Relaxed structures: Pm-3m LaAlO3(110) on Cc Cu2SnS3(010)

2 cells of LaAlO3(110) on 1 of Cu2SnS3(010), with [1-1-1] along [100]; the film is strained by +1.5% and +1.1% in the plane and −0.4% along its normal. The learned potential PET-MAD placed the film on the substrate, for up to three pairs of terminations. DFT then relaxed up to 6 Å on each side of the interface, with the rest of the substrate held and the rest of the film rigid, and the same atoms of each slab alone.

The interface (14 Al, 16 Cu, 14 La, 42 O, 24 S and 8 Sn atoms), relaxed in r2SCAN+rVV10:
118
Lattice="6.6126 0 0 2.2248 6.2501 0 0 0 53.76" pbc="T T F"
S 4.476 5.657 6.719
S 6.773 2.388 6.776
Sn 4.722 3.402 7.396
Cu 0.351 0.284 7.451
Cu 7.722 3.141 8.722
S 7.672 5.451 8.69
Cu 5.477 6.211 8.715
S 3.245 2.287 8.92
S 6.593 2.453 10.643
Sn 2.301 6.194 10.601
Cu 4.387 3.19 10.698
S 4.591 5.476 10.707
Cu 3.283 0.071 12.604
S 3.483 2.352 12.642
Sn 1.195 3.088 12.738
S 7.705 5.59 12.703
S 4.395 5.463 14.406
Cu 0.053 0.058 14.55
Cu 4.472 3.183 14.52
S 6.589 2.338 14.664
Sn 5.614 6.213 16.332
S 3.286 2.465 16.367
S 7.902 5.477 16.428
Cu 7.702 3.196 16.466
Cu 6.589 0.071 18.337
S 6.789 2.352 18.375
S 4.399 5.59 18.436
Sn 4.502 3.088 18.471
S 7.702 5.463 20.139
Cu 3.36 0.058 20.282
Cu 1.166 3.183 20.253
S 3.283 2.338 20.397
S 6.592 2.465 22.1
Sn 2.308 6.213 22.065
Cu 4.396 3.196 22.199
S 4.595 5.477 22.161
Cu 3.285 0.06 24.077
S 3.505 2.321 24.092
Sn 1.232 3.091 24.181
S 7.686 5.594 24.159
S 4.34 5.429 25.818
Cu 0.044 0.105 25.973
Cu 4.46 3.165 25.966
S 6.608 2.384 26.132
Cu 1.55 3.455 27.364
S 3.449 2.375 27.908
S 7.786 5.615 27.886
Sn 5.302 6.119 27.897
O 1.357 0.575 29.029
O 5.393 4.262 29.022
La 5.728 1.725 29.796
O 3.658 0.271 30.159
Al 2.289 1.604 30.23
O 1.14 3.171 30.175
La 3.323 4.707 30.186
Al 6.668 4.778 30.232
O 3.466 2.538 31.333
O 7.944 5.583 31.327
O 1.338 0.88 31.604
O 5.668 4.128 31.602
O 5.62 1.66 32.746
Al 0.106 0.103 32.78
La 3.434 0.116 32.818
La 1.182 3.198 32.831
Al 4.528 3.221 32.781
O 3.392 4.761 32.839
O 3.382 2.392 34.069
O 7.778 5.549 34.067
O 1.146 0.859 34.18
O 5.588 3.951 34.18
O 3.402 0.092 35.453
Al 2.305 1.655 35.453
La 5.611 1.655 35.453
O 1.208 3.217 35.453
La 3.417 4.78 35.453
Al 6.724 4.78 35.453
O 1.2 0.873 36.782
O 3.41 2.436 36.782
O 5.619 3.998 36.782
O 7.828 5.561 36.782
Al 0.096 0.092 38.11
La 3.402 0.092 38.11
O 5.611 1.655 38.11
La 1.208 3.217 38.11
Al 4.514 3.217 38.11
O 3.417 4.78 38.11
O 1.2 0.873 39.439
O 3.41 2.436 39.439
O 5.619 3.998 39.439
O 7.828 5.561 39.439
O 3.402 0.092 40.768
Al 2.305 1.655 40.768
La 5.611 1.655 40.768
O 1.208 3.217 40.768
La 3.417 4.78 40.768
Al 6.724 4.78 40.768
O 1.137 0.831 42.014
O 5.555 3.956 42.014
O 3.362 2.404 42.156
O 7.781 5.529 42.156
Al 0.096 0.093 43.428
La 3.429 0.108 43.407
O 5.592 1.642 43.431
La 1.235 3.233 43.407
Al 4.515 3.219 43.428
O 3.398 4.767 43.431
O 1.3 0.947 44.557
O 5.718 4.072 44.557
O 3.471 2.482 44.922
O 7.889 5.607 44.922
Al 2.177 1.564 46.009
Al 6.595 4.689 46.009
O 3.494 0.158 46.147
La 5.678 1.708 46.132
O 1.3 3.283 46.147
La 3.485 4.833 46.132
O 0.946 0.7 47.081
O 5.365 3.826 47.081

The strained slab of Pm-3m LaAlO3(110) alone (14 Al, 14 La and 42 O atoms), relaxed in r2SCAN+rVV10:
70
Lattice="6.6126 0 0 2.2248 6.2501 0 0 0 32" pbc="T T F"
O 0.947 0.699 7.029
O 5.366 3.824 7.029
O 3.487 0.154 7.964
La 5.659 1.693 7.952
O 1.293 3.279 7.965
La 3.466 4.818 7.952
Al 2.165 1.556 8.097
Al 6.584 4.681 8.097
O 3.471 2.482 9.161
O 7.89 5.607 9.161
O 1.303 0.947 9.554
O 5.721 4.073 9.554
Al 0.091 0.09 10.674
La 3.423 0.108 10.693
O 5.581 1.634 10.662
La 1.229 3.233 10.693
Al 4.509 3.215 10.674
O 3.386 4.759 10.662
O 3.346 2.392 11.934
O 7.765 5.517 11.934
O 1.123 0.82 12.095
O 5.542 3.945 12.095
O 3.396 0.09 13.342
Al 2.299 1.652 13.342
La 5.606 1.652 13.342
O 1.202 3.215 13.342
La 3.412 4.777 13.342
Al 6.718 4.777 13.342
O 1.195 0.871 14.671
O 3.404 2.434 14.671
O 5.613 3.996 14.671
O 7.823 5.559 14.671
Al 0.09 0.09 15.999
La 3.396 0.09 15.999
O 5.606 1.652 15.999
La 1.202 3.215 15.999
Al 4.509 3.215 15.999
O 3.412 4.777 15.999
O 1.195 0.871 17.328
O 3.404 2.434 17.328
O 5.613 3.996 17.328
O 7.823 5.559 17.328
O 3.396 0.09 18.657
Al 2.299 1.652 18.657
La 5.606 1.652 18.657
O 1.202 3.215 18.657
La 3.412 4.777 18.657
Al 6.718 4.777 18.657
O 1.131 0.828 19.903
O 5.55 3.953 19.903
O 3.357 2.402 20.046
O 7.775 5.527 20.046
Al 0.09 0.091 21.317
La 3.424 0.106 21.296
O 5.587 1.64 21.32
La 1.23 3.231 21.296
Al 4.509 3.216 21.317
O 3.393 4.765 21.32
O 1.294 0.945 22.446
O 5.713 4.07 22.446
O 3.465 2.479 22.811
O 7.884 5.605 22.811
Al 2.171 1.562 23.898
Al 6.59 4.687 23.898
O 3.488 0.156 24.036
La 5.673 1.706 24.021
O 1.294 3.281 24.036
La 3.479 4.831 24.021
O 0.941 0.698 24.97
O 5.359 3.823 24.97

The interface (14 Al, 16 Cu, 14 La, 42 O, 24 S and 8 Sn atoms), relaxed in r2SCAN+rVV10:
118
Lattice="6.6126 0 0 2.2248 6.2501 0 0 0 56" pbc="T T F"
S 7.853 5.85 6.81
Cu 5.997 5.852 7.796
Sn 6.596 0.063 8.89
S 6.681 2.545 9.043
S 4.474 5.455 9.209
Cu 4.704 3.302 9.698
S 7.761 5.602 11.106
Cu 5.567 6.237 11.063
S 3.438 2.267 11.151
Sn 1.182 3.097 11.169
S 4.395 5.463 12.851
Cu 0.053 0.058 12.995
Cu 4.472 3.183 12.966
S 6.589 2.338 13.109
S 3.286 2.465 14.812
Sn 5.614 6.213 14.777
Cu 7.702 3.196 14.912
S 7.902 5.477 14.873
Cu 6.589 0.071 16.782
S 6.789 2.352 16.82
Sn 4.502 3.088 16.916
S 4.399 5.59 16.881
S 7.702 5.463 18.584
Cu 3.36 0.058 18.728
Cu 1.166 3.183 18.698
S 3.283 2.338 18.842
S 6.592 2.465 20.545
Sn 2.308 6.213 20.51
Cu 4.396 3.196 20.644
S 4.595 5.477 20.606
Cu 3.283 0.071 22.515
S 3.483 2.352 22.553
Sn 1.195 3.088 22.649
S 7.705 5.59 22.614
S 4.395 5.463 24.317
Cu 4.472 3.183 24.431
Cu 0.053 0.058 24.46
S 6.607 2.345 24.581
Sn 3.365 0.064 26.212
Cu 1.343 3.057 26.272
S 7.812 5.389 26.258
S 3.522 2.469 26.458
Cu 6.554 0.727 27.357
S 4.147 5.42 28.084
S 7.079 2.594 28.356
Sn 4.882 3.283 29.05
Cu 1.365 0.817 29.41
S 3.282 1.915 30.209
O 5.485 3.759 31.042
O 0.987 0.522 31.279
La 7.488 2.744 32.162
La 5.232 5.896 32.246
Al 4.245 2.825 32.257
O 3.019 4.324 32.309
O 5.325 1.229 32.396
Al 8.706 5.981 32.422
O 3.002 1.942 33.441
O 7.393 5.069 33.356
O 5.211 3.567 33.656
O 0.824 0.334 33.812
Al 1.994 1.23 34.926
La 5.288 1.256 34.921
O 7.51 2.806 34.868
La 3.107 4.322 34.923
Al 6.41 4.359 34.879
O 5.358 5.939 34.924
O 3.142 2.059 36.186
O 7.585 5.17 36.155
O 0.965 0.517 36.34
O 5.356 3.603 36.273
O 5.308 1.239 37.57
Al 4.211 2.801 37.57
La 7.517 2.801 37.57
O 3.114 4.364 37.57
La 5.324 5.926 37.57
Al 8.63 5.926 37.57
O 0.897 0.458 38.899
O 3.106 2.02 38.899
O 5.316 3.583 38.899
O 7.525 5.145 38.899
Al 2.002 1.239 40.228
La 5.308 1.239 40.228
O 7.517 2.801 40.228
La 3.114 4.364 40.228
Al 6.421 4.364 40.228
O 5.324 5.926 40.228
O 0.897 0.458 41.557
O 3.106 2.02 41.557
O 5.316 3.583 41.557
O 7.525 5.145 41.557
O 5.308 1.239 42.885
Al 4.211 2.801 42.885
La 7.517 2.801 42.885
O 3.114 4.364 42.885
La 5.324 5.926 42.885
Al 8.63 5.926 42.885
O 0.961 0.5 44.131
O 5.38 3.625 44.131
O 3.154 2.052 44.274
O 7.573 5.176 44.274
Al 2.001 1.237 45.545
La 5.281 1.223 45.525
O 7.536 2.814 45.548
La 3.087 4.348 45.525
Al 6.42 4.362 45.545
O 5.343 5.939 45.548
O 0.798 0.384 46.674
O 5.216 3.509 46.674
O 3.046 1.974 47.04
O 7.464 5.099 47.04
Al 4.339 2.892 48.127
Al 2.146 6.017 48.127
La 7.45 2.748 48.249
La 5.256 5.873 48.249
O 5.216 1.173 48.265
O 3.022 4.298 48.265
O 1.151 0.63 49.198
O 5.57 3.756 49.198
